Relaxed crystal structures

BaCuSn2 (Cmcm), relaxed in PBE:
{"group": "Cmcm", "cell": {"a": 4.865, "b": 19.544, "c": 4.704}, "sites": [["Ba", "4c", 0, 0.1086, 0.25], ["Cu", "4c", 0, 0.3205, 0.25], ["Sn", "4c", 0, 0.4566, 0.25], ["Sn", "4c", 0, 0.7499, 0.25]]}

LiBa2AlSi2 (P-4m2), relaxed in PBE:
{"group": "P-4m2", "cell": {"a": 4.503, "c": 7.726}, "sites": [["Li", "1a", 0, 0, 0], ["Al", "1b", 0.5, 0.5, 0], ["Si", "2g", 0, 0.5, 0.1904], ["Ba", "2g", 0, 0.5, 0.6727]]}
